Relaxed structures: Al0.5625Ga0.4375Sb/In0.0625Ga0.9375Sb on GaSb(110)

Each layer is strained to the substrate's lattice, and an alloy is one quasirandom cell.

A superlattice of the two layers (Al18Ga44In2Sb64), relaxed in r2SCAN:
128
Lattice="8.6394 0 0 0 12.218 0 0 0 34.8275" pbc="T T T"
Al 4.324 0.003 1.074
Al 8.637 0.005 1.098
Sb 2.17 4.579 1.074
Sb 6.472 4.573 1.085
Al 0 6.114 1.072
Ga 4.322 6.11 1.083
Sb 2.161 10.685 1.075
Sb 6.481 10.679 1.075
Sb 4.326 1.517 3.267
Sb 8.629 1.539 3.268
Al 2.166 3.064 3.266
Ga 6.466 3.063 3.266
Sb 0.001 7.631 3.261
Sb 4.319 7.611 3.267
Al 2.167 9.164 3.259
Al 6.472 9.161 3.264
Ga 4.324 0.012 5.446
Al 8.634 0.015 5.444
Sb 6.472 4.574 5.441
Ga 4.323 6.104 5.447
Al 8.635 6.113 5.445
Sb 2.167 10.699 5.436
Sb 6.47 10.687 5.45
Sb 2.166 4.584 5.45
Sb 4.319 1.531 7.615
Sb 8.638 1.551 7.61
Ga 2.169 3.067 7.616
Ga 6.469 3.065 7.615
Sb 4.322 7.621 7.617
Sb 8.627 7.641 7.62
Al 2.162 9.169 7.614
Ga 6.465 9.161 7.615
Al 4.323 0.005 9.798
Al 8.633 0.01 9.771
Sb 2.168 4.578 9.79
Sb 6.47 4.569 9.797
Ga 4.323 6.105 9.791
Al 8.635 6.112 9.799
Sb 2.159 10.691 9.795
Sb 6.478 10.679 9.785
Sb 8.625 1.528 11.947
Sb 4.324 1.512 11.994
Al 2.162 3.054 11.976
Ga 6.466 3.054 11.973
Sb 0 7.631 11.989
Sb 4.318 7.626 11.962
Al 2.162 9.172 11.98
Al 6.475 9.169 11.98
Al 8.633 0.013 14.126
Sb 6.465 4.576 14.139
Ga 4.323 6.101 14.122
Ga 4.324 0.007 14.178
Sb 2.172 4.586 14.153
Al 8.635 6.109 14.172
Sb 2.166 10.695 14.166
Sb 6.471 10.681 14.178
Sb 0 1.617 16.23
Ga 2.185 3.086 16.331
Ga 6.455 3.086 16.325
Sb 4.322 7.58 16.31
Al 2.178 9.138 16.329
Ga 6.451 9.131 16.333
Sb 4.32 1.522 16.352
Sb 8.628 7.629 16.358
In 0.002 0.009 18.495
Ga 4.324 0.003 18.527
Sb 2.161 4.578 18.521
Sb 6.48 4.574 18.521
Ga 4.323 6.101 18.513
Ga 8.637 6.108 18.531
Sb 2.252 10.612 18.529
Sb 6.395 10.608 18.517
Sb 4.322 1.523 20.698
Ga 2.18 3.078 20.708
Ga 6.463 3.078 20.71
Sb 0.001 7.634 20.699
Sb 4.321 7.607 20.701
Ga 2.177 9.143 20.718
Ga 6.464 9.142 20.711
Sb 0.001 1.597 20.772
Ga 0.001 0.005 22.869
Ga 4.321 0.001 22.869
Sb 2.174 4.6 22.868
Sb 6.468 4.601 22.869
Ga 0.001 6.115 22.87
Ga 4.321 6.112 22.867
Sb 2.162 10.687 22.873
Sb 6.48 10.687 22.868
Sb 4.321 1.52 25.043
Sb 0.001 1.597 24.967
Ga 2.18 3.079 25.029
Ga 6.462 3.079 25.03
Sb 0.002 7.633 25.043
Sb 4.322 7.606 25.034
Ga 2.178 9.141 25.029
Ga 6.465 9.141 25.026
In 0.002 0.009 27.245
Sb 2.16 4.577 27.219
Sb 6.482 4.577 27.221
Ga 0.001 6.111 27.215
Ga 4.321 6.104 27.224
Sb 2.247 10.607 27.223
Sb 6.396 10.607 27.22
Ga 4.321 12.217 27.218
Sb 4.321 1.527 29.386
Ga 2.182 3.088 29.415
Ga 6.46 3.088 29.418
Sb 0.002 7.633 29.386
Sb 4.321 7.595 29.422
Ga 2.181 9.137 29.412
Ga 6.462 9.137 29.41
Sb 0.001 1.611 29.513
Ga 0.001 0.009 31.603
Ga 4.321 0.006 31.553
Sb 2.168 4.599 31.582
Sb 6.474 4.599 31.587
Ga 0.002 6.117 31.556
Ga 4.321 6.117 31.606
Sb 2.162 10.694 31.558
Sb 6.48 10.695 31.556
Sb 4.321 1.531 33.72
Ga 2.163 3.059 33.73
Ga 6.479 3.059 33.737
Sb 0 7.644 33.719
Ga 2.16 9.174 33.726
Ga 6.482 9.173 33.723
Sb 0.001 1.534 33.759
Sb 4.322 7.651 33.753
